Relaxed structures from a DFT study of these cases:
- Al vacancy in CuAl (C2/m)
- Cu vacancy in CuAl (C2/m)
- Cu on Al's site in CuAl (C2/m)
- interstitial Cu in CuAl (C2/m)
- interstitial Al in CuAl (C2/m)
- Al on Cu's site in CuAl (C2/m)

They can include metastable forms and reference structures, such as a clean host or a free molecule. Learned potentials proposed many of the starting structures, and made any amorphous part.

A periodic cell (Al121Cu120), relaxed in r2SCAN:
241
Lattice="-8.0556 -12.1939 -5.623 -8.0556 12.1939 -5.623 15.8991 0 -5.6252" pbc="T T T"
Cu -2.429 0.021 -15.621
Al -0.14 -0.027 -14.273
Al -2.123 -2.051 -14.097
Al 3.813 -0.001 -14.057
Al -2.013 2.032 -14.084
Al 3.813 4.066 -14.057
Al 1.812 -2.047 -13.844
Al -4.164 -0.261 -13.816
Al 1.811 2.032 -13.846
Cu -4.26 2.032 -12.963
Cu 5.703 -8.127 -12.612
Cu -0.29 -6.094 -12.606
Cu 4.062 -6.067 -12.563
Cu 5.705 -4.058 -12.607
Cu -0.274 -2.039 -12.603
Cu -6.279 0.031 -12.607
Cu 5.69 -0.001 -12.588
Cu -0.241 2.032 -12.568
Cu 5.69 4.065 -12.588
Cu -0.274 6.104 -12.603
Cu 5.705 8.122 -12.607
Cu -1.935 -4.061 -12.535
Cu -7.936 -2.035 -12.526
Cu 4.054 -2.028 -12.531
Cu -1.912 -0.008 -12.523
Cu -7.994 2.032 -12.498
Cu 4.049 2.032 -12.524
Cu -1.912 4.073 -12.523
Cu 4.054 6.093 -12.531
Al 6.478 -10.162 -11.343
Al 0.403 -8.121 -11.267
Al 3.266 -8.051 -11.343
Cu 1.843 -6.062 -11.262
Al 6.402 -6.091 -11.292
Cu -4.136 -4.055 -11.253
Al 0.396 -4.056 -11.272
Al -5.587 -2.019 -11.29
Al -2.698 -2.022 -11.254
Al 6.395 -2.03 -11.274
Al -11.583 -0.001 -11.274
Al 0.414 -0.001 -11.258
Al 6.389 2.032 -11.267
Al 0.414 4.065 -11.258
Al -2.698 6.087 -11.254
Al 6.395 6.095 -11.274
Al 0.396 8.12 -11.272
Al 6.402 10.155 -11.292
Al -2.686 -6.092 -11.23
Al 3.305 -4.05 -11.238
Cu -10.125 -2.033 -11.247
Cu 1.857 -2.026 -11.246
Al -8.68 -0.003 -11.202
Cu -4.141 0.048 -11.241
Al 3.314 0 -11.216
Cu 7.843 0.001 -11.239
Cu -10.143 2.032 -11.229
Cu 1.869 2.032 -11.237
Cu -4.141 4.017 -11.241
Al 3.314 4.065 -11.216
Cu 7.843 4.063 -11.239
Cu 1.857 6.091 -11.246
Al 3.305 8.115 -11.238
Al -5.758 2.032 -11.089
Al -2.552 2.032 -11.145
Cu 5.627 -8.15 -9.998
Cu -0.351 -6.095 -9.97
Cu -6.329 -4.061 -9.974
Cu 5.649 -4.061 -9.976
Cu -12.318 -2.03 -9.969
Cu -0.349 -2.03 -9.971
Cu 5.651 -0.001 -9.957
Cu -12.321 2.032 -9.96
Cu 5.651 4.066 -9.957
Cu -0.349 6.094 -9.971
Cu 5.649 8.126 -9.976
Al 4.004 -10.162 -9.94
Cu -1.996 -8.126 -9.903
Cu 4.001 -6.076 -9.92
Cu -1.992 -4.057 -9.906
Cu -7.979 -2.036 -9.896
Cu 4.002 -2.035 -9.895
Cu -13.963 -0.002 -9.899
Cu -6.343 -0.031 -9.924
Cu -1.99 -0.017 -9.886
Cu -8.012 2.032 -9.857
Cu -0.303 2.032 -9.92
Cu 4.008 2.032 -9.893
Cu -6.343 4.095 -9.924
Cu -1.99 4.081 -9.886
Cu 4.002 6.099 -9.895
Cu -1.992 8.122 -9.906
Cu 4.001 10.14 -9.92
Al 1.725 -10.162 -8.676
Al -4.08 -8.126 -8.654
Al -10.055 -6.085 -8.665
Al 1.875 -6.068 -8.675
Al -4.079 -4.062 -8.658
Al 7.908 -4.052 -8.656
Al -10.069 -2.031 -8.652
Al 1.91 -2.036 -8.654
Al -10.069 6.096 -8.652
Al 1.91 6.101 -8.654
Al -4.079 8.126 -8.658
Al 7.908 8.116 -8.656
Al 1.875 10.133 -8.675
Al 7.915 -8.102 -8.65
Al -4.084 0.016 -8.648
Al 7.905 0.001 -8.649
Al -10.084 2.032 -8.631
Al 1.93 2.032 -8.637
Al -4.084 4.049 -8.648
Al 7.905 4.064 -8.649
Al 5.933 -6.078 -8.474
Al -0.139 -8.121 -8.419
Al -6.092 -6.093 -8.44
Al -12.076 -4.054 -8.447
Al -0.121 -4.058 -8.434
Al -6.093 -2.044 -8.434
Al 5.885 -2.034 -8.438
Al -0.101 -0.01 -8.431
Al -6.138 2.032 -8.376
Al 5.887 2.032 -8.433
Al -0.101 4.075 -8.431
Al -6.093 6.109 -8.434
Al 5.885 6.099 -8.438
Al -0.121 8.122 -8.434
Al -0.139 12.185 -8.419
Al -2.141 -10.162 -8.225
Al -8.106 -8.127 -8.229
Al 3.892 -7.869 -8.193
Al -2.127 -6.091 -8.225
Al 9.868 -6.082 -8.221
Al -8.104 -4.062 -8.224
Al 3.872 -4.066 -8.22
Al -2.128 -2.03 -8.223
Al 9.859 -2.03 -8.23
Al -8.128 -0.013 -8.199
Al 3.869 -0.005 -8.218
Al -2.121 2.032 -8.208
Al 9.864 2.032 -8.223
Al -8.128 4.078 -8.199
Al 3.869 4.069 -8.218
Al -2.128 6.094 -8.223
Al 9.859 6.094 -8.23
Al -8.104 8.127 -8.224
Al 3.872 8.13 -8.22
Al -2.127 10.155 -8.225
Cu -4.22 -10.162 -6.974
Cu 1.777 -8.16 -6.984
Cu -4.21 -6.096 -6.979
Cu 1.774 -4.069 -6.984
Cu -4.213 -2.032 -6.975
Cu 7.766 -2.035 -6.983
Cu 1.779 -0.003 -6.972
Cu 13.759 -0.003 -6.989
Cu -4.215 2.032 -6.965
Cu 7.778 2.032 -6.978
Cu 1.779 4.068 -6.972
Cu -4.213 6.097 -6.975
Cu 1.774 8.134 -6.984
Cu -4.21 10.161 -6.979
Cu -5.859 -8.125 -6.917
Cu 0.12 -6.094 -6.903
Cu -5.855 -4.064 -6.91
Cu 6.121 -4.068 -6.912
Cu 12.118 -2.062 -6.94
Cu 0.132 -2.035 -6.907
Cu -5.864 -0.004 -6.905
Cu 6.122 0 -6.91
Cu 0.132 2.032 -6.919
Cu 12.117 2.032 -6.938
Cu -5.864 4.069 -6.905
Cu 6.122 4.064 -6.91
Cu 0.132 6.1 -6.907
Cu -5.855 8.129 -6.91
Al -3.527 -8.128 -5.651
Al 2.468 -6.11 -5.667
Al -3.517 -4.065 -5.654
Al 2.474 -2.038 -5.654
Al 11.321 -0.078 -5.72
Al -3.513 -0.002 -5.662
Al 2.471 2.032 -5.652
Al -3.513 4.067 -5.662
Al 2.474 6.102 -5.654
Al -3.517 8.13 -5.654
Al -6.583 -10.162 -5.605
Cu -8.046 -8.116 -5.63
Al -0.624 -8.127 -5.579
Al -6.598 -6.093 -5.605
Cu -2.07 -6.096 -5.624
Cu -8.051 -4.06 -5.629
Al -0.618 -4.063 -5.598
Cu 3.92 -4.074 -5.63
Cu 9.899 -2.067 -5.639
Al -6.603 -2.033 -5.599
Cu -2.064 -2.032 -5.631
Al 5.37 -2.038 -5.607
Al -0.611 0 -5.602
Cu 3.922 -0.005 -5.627
Al 8.459 -0.008 -5.644
Al -6.608 2.032 -5.578
Cu -2.061 2.032 -5.63
Al 5.354 2.032 -5.613
Cu 9.943 2.032 -5.597
Al -0.611 4.065 -5.602
Cu 3.922 4.069 -5.627
Al -6.603 6.097 -5.599
Cu -2.064 6.096 -5.631
Cu -8.051 8.125 -5.629
Al -0.618 8.128 -5.598
Al -6.598 10.157 -5.605
Cu -8.046 12.181 -5.63
Cu 1.727 -4.068 -4.351
Cu 7.666 2.032 -4.388
Cu -5.908 -8.127 -4.276
Cu -4.263 -6.1 -4.346
Cu 0.077 -6.093 -4.273
Cu -5.907 -4.065 -4.28
Cu -4.257 -2.036 -4.346
Cu 0.085 -2.032 -4.28
Cu 7.705 -2.035 -4.347
Cu -5.906 -0.003 -4.273
Cu 1.731 -0.003 -4.343
Cu 6.06 -0.003 -4.28
Cu -4.257 2.032 -4.342
Cu 0.09 2.032 -4.287
Cu -5.906 4.067 -4.273
Cu 1.731 4.068 -4.343
Cu -4.257 6.101 -4.346
Cu 0.085 6.097 -4.28
Cu -5.907 8.13 -4.28
Al -1.998 2.032 -3.053
Al -2 -2.044 -3.042
Al 3.976 -0.003 -3.031
Al -3.997 -0.008 -2.851
Al -3.997 4.073 -2.851
Al -4.02 -4.075 -2.824
Al 1.964 -2.036 -2.817
Al 1.964 2.032 -2.819
Al -0.05 -0.002 -2.606
Cu 2.196 -0.004 -1.294

A periodic cell (Al121Cu120), relaxed in r2SCAN:
241
Lattice="-8.0556 -12.1939 -5.623 -8.0556 12.1939 -5.623 15.8991 0 -5.6252" pbc="T T T"
Cu -0.209 -0.005 -16.867
Cu -2.404 -0.005 -15.586
Al -0.161 0.002 -14.271
Al -2.177 -2.034 -14.056
Al -2.17 2.026 -14.062
Al 3.791 -4.065 -14.005
Al 3.811 0.027 -14.039
Al 1.775 -2.019 -13.814
Al -4.184 0.007 -13.845
Al 1.801 2.037 -13.843
Cu 5.695 -8.138 -12.572
Cu -0.305 -6.1 -12.582
Cu 5.692 -4.054 -12.563
Cu -7.912 -1.993 -12.558
Cu -0.307 -2.033 -12.582
Cu -6.267 0.012 -12.604
Cu 5.699 0.007 -12.588
Cu -0.289 2.028 -12.599
Cu 5.704 4.066 -12.598
Cu 5.695 8.128 -12.597
Cu 4.023 -6.098 -12.493
Cu -1.95 -4.067 -12.517
Cu 4.043 -2.026 -12.523
Cu -1.942 -0.006 -12.532
Cu -7.926 2.032 -12.531
Cu 4.057 2.038 -12.525
Cu -1.935 4.059 -12.546
Cu 4.055 6.095 -12.541
Al 6.396 -10.168 -11.264
Al 0.399 -8.128 -11.268
Al 0.394 -4.066 -11.264
Al -5.599 -2.036 -11.269
Al 6.395 -2.025 -11.264
Al -11.57 -0.011 -11.274
Al 0.402 -0.002 -11.273
Al -5.586 2.032 -11.27
Al 6.401 2.037 -11.269
Cu -4.133 4.059 -11.26
Al 0.421 4.057 -11.298
Al -2.676 6.097 -11.255
Cu 1.871 6.095 -11.27
Al 6.391 6.096 -11.273
Al 0.413 8.132 -11.304
Al 6.395 10.158 -11.271
Al 3.298 -8.133 -11.207
Cu 7.843 -8.13 -11.243
Al -2.686 -6.099 -11.214
Cu 1.843 -6.097 -11.227
Al 6.393 -6.098 -11.237
Cu -4.139 -4.067 -11.241
Al 3.293 -4.06 -11.187
Cu 7.846 -4.062 -11.238
Al -8.408 -3.989 -11.175
Cu -10.129 -2.092 -11.243
Al -2.689 -2.035 -11.216
Cu 1.849 -2.031 -11.236
Al -8.689 -0.007 -11.244
Cu -4.139 -0.006 -11.246
Al 3.305 0.003 -11.214
Cu 7.846 0.002 -11.243
Cu -10.125 2.024 -11.246
Al -2.69 2.019 -11.242
Cu 1.858 2.031 -11.249
Al 3.316 4.065 -11.225
Al 3.313 8.128 -11.228
Cu 7.84 8.127 -11.239
Cu 5.648 -8.134 -9.95
Cu -0.347 -6.099 -9.951
Cu -0.344 -2.035 -9.957
Cu -6.338 0.002 -9.972
Cu 5.651 0.005 -9.959
Cu -12.319 2.032 -9.966
Cu -0.337 2.027 -9.968
Cu -6.325 4.065 -9.96
Cu 5.655 4.067 -9.964
Cu -0.304 6.091 -10.023
Cu 5.648 8.127 -9.966
Cu 4.002 -10.164 -9.898
Cu -1.995 -8.13 -9.894
Cu 3.997 -6.099 -9.884
Cu -6.273 -4.068 -9.89
Cu -1.99 -4.066 -9.893
Cu 5.649 -4.059 -9.948
Cu -12.327 -1.975 -9.886
Cu -7.981 -1.987 -9.864
Cu 4.001 -2.026 -9.892
Cu -13.969 0.005 -9.887
Cu -1.992 -0.004 -9.9
Cu -7.979 2.03 -9.901
Cu 4.005 2.035 -9.899
Cu -1.981 4.024 -9.936
Cu 4.005 6.096 -9.903
Cu -1.983 8.133 -9.896
Cu 4.006 10.16 -9.904
Al 1.914 -10.151 -8.652
Al 7.905 -8.133 -8.656
Al 7.909 -4.063 -8.657
Al -4.082 -0.004 -8.655
Al 7.902 0.003 -8.652
Al -10.067 2.034 -8.65
Al 1.918 2.025 -8.658
Al -4.088 4.027 -8.665
Al -10.065 6.093 -8.652
Al 1.916 6.085 -8.66
Al -4.162 8.161 -8.741
Al 1.924 10.175 -8.661
Al -4.081 -8.131 -8.646
Al 1.908 -6.098 -8.643
Al -4.057 -4.069 -8.626
Al -10.073 -2.027 -8.633
Al 1.912 -2.034 -8.649
Al 7.897 4.065 -8.647
Al 7.87 8.126 -8.625
Al -10.043 -6.086 -8.492
Al -0.091 4.061 -8.458
Al -0.032 8.131 -8.499
Al -0.109 -8.132 -8.434
Al -6.101 -6.11 -8.425
Al 5.885 -6.098 -8.437
Al -0.11 -4.067 -8.431
Al -6.084 -2.013 -8.426
Al 5.885 -2.025 -8.437
Al -0.104 -0.009 -8.445
Al 11.87 -0.007 -8.428
Al -6.11 2.022 -8.433
Al 5.886 2.036 -8.437
Al -12.08 4.062 -8.436
Al 11.881 4.056 -8.424
Al -2.137 5.962 -8.405
Al -6.096 6.093 -8.44
Al 5.878 6.095 -8.432
Al -2.109 10.315 -8.277
Al -2.122 -10.157 -8.218
Al -8.123 -8.154 -8.215
Al 3.862 -8.132 -8.219
Al -2.127 -6.103 -8.214
Al 9.859 -6.098 -8.233
Al 3.863 -4.063 -8.218
Al -8.119 -4.035 -8.203
Al -2.125 -2.03 -8.216
Al 9.856 -2.033 -8.226
Al -8.113 0.01 -8.209
Al 3.866 0.003 -8.222
Al -2.12 2.013 -8.227
Al 9.854 2.033 -8.214
Al -8.114 4.065 -8.225
Al 3.871 4.061 -8.223
Al 9.839 6.085 -8.195
Al -8.133 8.125 -8.233
Al 3.877 8.126 -8.228
Cu -2.187 8.086 -7.217
Cu -4.215 -10.167 -6.975
Cu 1.772 -8.13 -6.973
Cu -4.216 -6.103 -6.967
Cu 7.772 -6.099 -6.993
Cu 1.775 -4.065 -6.974
Cu -4.212 -2.033 -6.966
Cu 7.769 -2.028 -6.983
Cu 1.776 -0.002 -6.98
Cu 13.758 -0.005 -6.971
Cu -4.214 2.012 -6.991
Cu 7.765 2.037 -6.975
Cu 1.783 4.06 -6.986
Cu -4.167 6.118 -6.992
Cu 1.805 8.127 -6.991
Cu -4.202 10.165 -7.003
Cu -5.866 -8.134 -6.908
Cu 0.124 -6.099 -6.91
Cu -5.868 -4.065 -6.919
Cu 6.123 -4.06 -6.929
Cu 0.127 -2.036 -6.911
Cu 12.108 -2.034 -6.912
Cu -5.856 0.004 -6.896
Cu 6.119 0.005 -6.913
Cu 0.13 2.011 -6.932
Cu 12.108 2.031 -6.904
Cu -5.871 4.063 -6.921
Cu 6.111 4.067 -6.906
Cu 0.096 6.088 -6.918
Cu -5.922 8.127 -6.949
Al -3.517 -8.135 -5.65
Al 2.473 -6.1 -5.653
Al 2.473 -2.03 -5.651
Al 8.469 0.006 -5.666
Al 2.463 2.033 -5.65
Al -3.593 4.002 -5.657
Al -6.606 -10.163 -5.595
Al -0.619 -8.134 -5.601
Al -6.601 -6.097 -5.595
Cu -2.069 -6.102 -5.623
Al -3.521 -4.068 -5.648
Al -0.629 -4.068 -5.605
Cu 3.929 -4.064 -5.643
Al -6.602 -2.031 -5.595
Cu -2.069 -2.033 -5.623
Al 5.378 -2.029 -5.605
Cu 9.92 -2.031 -5.636
Al -3.516 -0.003 -5.642
Al -0.619 -0.005 -5.607
Cu 3.92 0.004 -5.635
Al 11.368 0 -5.599
Al -6.599 2.035 -5.59
Cu -2.069 2.031 -5.624
Al 5.362 2.042 -5.61
Cu 9.912 2.033 -5.624
Al -0.552 3.999 -5.624
Cu -8.045 4.07 -5.621
Cu 3.91 4.069 -5.62
Al -6.586 6.103 -5.593
Al -2.077 6.15 -5.592
Al 2.454 6.1 -5.646
Al -6.586 10.155 -5.589
Al -3.837 8.204 -5.498
Cu 1.697 -4.066 -4.365
Cu 7.733 -2.024 -4.368
Cu -5.906 -8.131 -4.277
Cu -4.257 -6.101 -4.337
Cu 0.076 -6.102 -4.28
Cu -5.903 -4.065 -4.281
Cu -4.259 -2.034 -4.335
Cu 0.073 -2.033 -4.28
Cu -5.908 -0.001 -4.268
Cu 1.722 -0.001 -4.348
Cu 6.069 0.029 -4.293
Cu -4.263 2.012 -4.321
Cu 0.077 2.01 -4.264
Cu 7.713 2.039 -4.347
Cu -5.906 4.07 -4.259
Cu 1.719 4.068 -4.33
Cu -4.222 6.077 -4.288
Cu 0.03 6.09 -4.257
Cu -5.962 8.125 -4.206
Al -2.011 -2.031 -3.026
Al 3.96 0.019 -3.043
Al -2.012 2.018 -3.02
Al -4.027 -4.066 -2.814
Al 1.943 -2.02 -2.811
Al 7.978 0.02 -2.839
Al 1.958 2.029 -2.809
Al -0.055 -0.005 -2.593
Cu 2.192 0.003 -1.276

A periodic cell (Al120Cu121), relaxed in r2SCAN:
241
Lattice="-8.0556 -12.1939 -5.623 -8.0556 12.1939 -5.623 15.8991 0 -5.6252" pbc="T T T"
Cu -0.218 0 -16.847
Cu -2.414 0 -15.576
Al -0.158 0 -14.271
Al -2.177 -2.034 -14.056
Al -8.162 0 -14.055
Al -2.177 2.034 -14.056
Al 1.799 -2.033 -13.844
Al -4.196 0 -13.839
Al 1.799 2.033 -13.844
Cu 5.694 -8.101 -12.58
Cu -0.293 -6.097 -12.596
Cu 5.7 -4.065 -12.599
Cu -0.293 -2.036 -12.6
Cu -6.285 0 -12.592
Cu 5.696 0 -12.6
Cu -0.293 2.036 -12.6
Cu 5.7 4.065 -12.599
Cu -0.293 6.097 -12.596
Cu 5.694 8.101 -12.58
Cu 4.049 -6.093 -12.525
Cu -1.94 -4.065 -12.531
Cu -7.93 -2.035 -12.529
Cu 4.052 -2.034 -12.537
Cu -1.941 0 -12.534
Cu -7.93 2.035 -12.529
Cu 4.052 2.034 -12.537
Cu -1.94 4.065 -12.531
Cu 4.049 6.093 -12.525
Al 6.386 -10.16 -11.266
Al 0.397 -8.128 -11.269
Al 6.396 -6.09 -11.261
Al 0.405 -4.066 -11.275
Al -5.588 -2.033 -11.272
Cu 1.859 -2.033 -11.255
Al 6.392 -2.033 -11.278
Al -11.559 0 -11.262
Cu -4.137 0 -11.251
Al 0.41 0 -11.3
Al -5.588 2.033 -11.272
Cu 1.859 2.033 -11.255
Al 6.392 2.033 -11.278
Al 0.405 4.066 -11.275
Al 6.396 6.09 -11.261
Al 0.397 8.128 -11.269
Al 6.386 10.16 -11.266
Al 3.295 -8.124 -11.204
Cu 7.843 -8.125 -11.237
Al -2.684 -6.098 -11.222
Cu 1.852 -6.095 -11.245
Cu -4.135 -4.064 -11.246
Al 3.307 -4.064 -11.223
Cu -10.121 -2.036 -11.246
Al -2.685 -2.034 -11.222
Al -8.67 0 -11.221
Al 3.312 0 -11.228
Cu -10.121 2.036 -11.246
Al -2.685 2.034 -11.222
Cu -4.135 4.064 -11.246
Al 3.307 4.064 -11.223
Al -2.684 6.098 -11.222
Cu 1.852 6.095 -11.245
Al 3.295 8.124 -11.204
Cu 7.843 8.125 -11.237
Cu 5.645 -8.128 -9.959
Cu -0.345 -6.098 -9.965
Cu -6.332 -4.07 -9.968
Cu 5.65 -4.063 -9.964
Cu -12.318 -2.033 -9.961
Cu -0.337 -2.037 -9.971
Cu -6.33 0 -9.958
Cu 5.654 0 -9.973
Cu -12.318 2.033 -9.961
Cu -0.337 2.037 -9.971
Cu -6.332 4.07 -9.968
Cu 5.65 4.063 -9.964
Cu -0.345 6.098 -9.965
Cu 5.645 8.128 -9.959
Cu 3.995 -10.16 -9.886
Cu -1.991 -8.129 -9.894
Cu 3.999 -6.095 -9.894
Cu -1.988 -4.065 -9.899
Cu -7.978 -2.036 -9.9
Cu 4.012 -2.034 -9.908
Cu -13.967 0 -9.888
Cu -1.985 0 -9.911
Cu -7.978 2.036 -9.9
Cu 4.012 2.034 -9.908
Cu -1.988 4.065 -9.899
Cu 3.999 6.095 -9.894
Cu -1.991 8.129 -9.894
Cu 3.995 10.16 -9.886
Al -10.07 -6.092 -8.651
Al -4.074 -4.064 -8.652
Al 7.895 -4.071 -8.65
Al -10.066 -2.036 -8.652
Al 1.931 -2.047 -8.671
Al -4.079 0 -8.666
Al 7.894 0 -8.65
Al -10.066 2.036 -8.652
Al 1.931 2.047 -8.671
Al -4.074 4.064 -8.652
Al 7.895 4.071 -8.65
Al -10.07 6.092 -8.651
Al 1.907 -10.16 -8.644
Al -4.078 -8.129 -8.648
Al 7.898 -8.129 -8.649
Al 1.908 -6.098 -8.649
Al 1.908 6.098 -8.649
Al -4.078 8.129 -8.648
Al 7.898 8.129 -8.649
Al 1.907 10.16 -8.644
Al -0.059 0 -8.502
Al -0.109 -8.127 -8.433
Al -6.084 -6.093 -8.437
Al 5.88 -6.096 -8.433
Al -12.083 -4.066 -8.433
Al -0.106 -4.079 -8.442
Al 11.839 -4.076 -8.414
Al -6.1 -2.043 -8.441
Al 5.886 -2.033 -8.437
Al -12.082 0 -8.436
Al 11.802 0 -8.383
Al -6.1 2.043 -8.441
Al 5.886 2.033 -8.437
Al -12.083 4.066 -8.433
Al -0.106 4.079 -8.442
Al 11.839 4.076 -8.414
Al -6.084 6.093 -8.437
Al 5.88 6.096 -8.433
Al -0.109 8.127 -8.433
Al -2.123 -10.16 -8.218
Al -8.092 -8.111 -8.205
Al 3.864 -8.127 -8.215
Al -2.123 -6.096 -8.217
Al 9.85 -6.106 -8.219
Al -8.109 -4.068 -8.219
Al 3.871 -4.069 -8.221
Al -2.116 -2.016 -8.225
Al 9.85 -2.041 -8.22
Al -8.126 0 -8.233
Al 3.887 0 -8.237
Al -2.116 2.016 -8.225
Al 9.85 2.041 -8.22
Al -8.109 4.068 -8.219
Al 3.871 4.069 -8.221
Al -2.123 6.096 -8.217
Al 9.85 6.106 -8.219
Al -8.092 8.111 -8.205
Al 3.864 8.127 -8.215
Al -2.123 10.16 -8.218
Cu -4.209 -10.159 -6.969
Cu 1.774 -8.128 -6.972
Cu -4.211 -6.093 -6.969
Cu 1.779 -4.067 -6.978
Cu -4.211 -2.05 -6.989
Cu 0.142 -2.068 -6.953
Cu 7.764 -2.033 -6.972
Cu 1.814 0 -7.014
Cu 13.751 0 -6.984
Cu 7.764 2.033 -6.972
Cu -4.211 2.05 -6.989
Cu 0.142 2.068 -6.953
Cu 1.779 4.067 -6.978
Cu -4.211 6.093 -6.969
Cu 1.774 8.128 -6.972
Cu -4.209 10.159 -6.969
Cu -5.857 -8.13 -6.903
Cu 0.129 -6.094 -6.9
Cu -5.853 -4.065 -6.902
Cu 6.117 -4.064 -6.906
Cu 12.09 -2.042 -6.878
Cu -5.897 0 -6.948
Cu 6.122 0 -6.907
Cu 12.09 2.042 -6.878
Cu -5.853 4.065 -6.902
Cu 6.117 4.064 -6.906
Cu 0.129 6.094 -6.9
Cu -5.857 8.13 -6.903
Al -0.429 0 -5.804
Al 2.472 -6.096 -5.651
Al 2.465 -2.029 -5.653
Al -3.658 0 -5.73
Al 2.465 2.029 -5.653
Al 2.472 6.096 -5.651
Al -6.608 -10.159 -5.595
Al -3.516 -8.125 -5.645
Al -0.618 -8.124 -5.596
Al -6.604 -6.097 -5.599
Cu -2.065 -6.088 -5.622
Cu -8.054 -4.062 -5.625
Al -3.506 -4.054 -5.627
Al -0.615 -4.05 -5.585
Cu 3.921 -4.062 -5.624
Al -6.6 -2.031 -5.601
Cu -2.061 -1.989 -5.625
Al 5.377 -2.032 -5.599
Cu 9.902 -2.034 -5.613
Cu -8.058 0 -5.627
Cu 3.932 0 -5.633
Al 8.455 0 -5.645
Al 11.36 0 -5.582
Al -6.6 2.031 -5.601
Cu -2.061 1.989 -5.625
Al 5.377 2.032 -5.599
Cu 9.902 2.034 -5.613
Cu -8.054 4.062 -5.625
Al -3.506 4.054 -5.627
Al -0.615 4.05 -5.585
Cu 3.921 4.062 -5.624
Al -6.604 6.097 -5.599
Cu -2.065 6.088 -5.622
Al -3.516 8.125 -5.645
Al -0.618 8.124 -5.596
Al -6.608 10.159 -5.595
Cu -5.909 -8.128 -4.269
Cu -4.265 -6.094 -4.339
Cu 0.081 -6.091 -4.268
Cu -5.92 -4.072 -4.271
Cu 1.729 -4.065 -4.343
Cu -4.272 -2.038 -4.339
Cu 0.065 -1.997 -4.261
Cu 7.714 -2.034 -4.335
Cu -5.928 0 -4.274
Cu 1.762 0 -4.335
Cu 6.071 0 -4.273
Cu -4.272 2.038 -4.339
Cu 0.065 1.997 -4.261
Cu 7.714 2.034 -4.335
Cu -5.92 4.072 -4.271
Cu 1.729 4.065 -4.343
Cu -4.265 6.094 -4.339
Cu 0.081 6.091 -4.268
Cu -5.909 8.128 -4.269
Cu -1.923 0 -3.976
Al -2.023 -2.203 -2.971
Al 3.988 0 -3.023
Al -2.023 2.203 -2.971
Al 1.969 -2.034 -2.814
Al 1.969 2.034 -2.814
Al 0.043 0 -2.494
Cu 2.234 0 -1.246
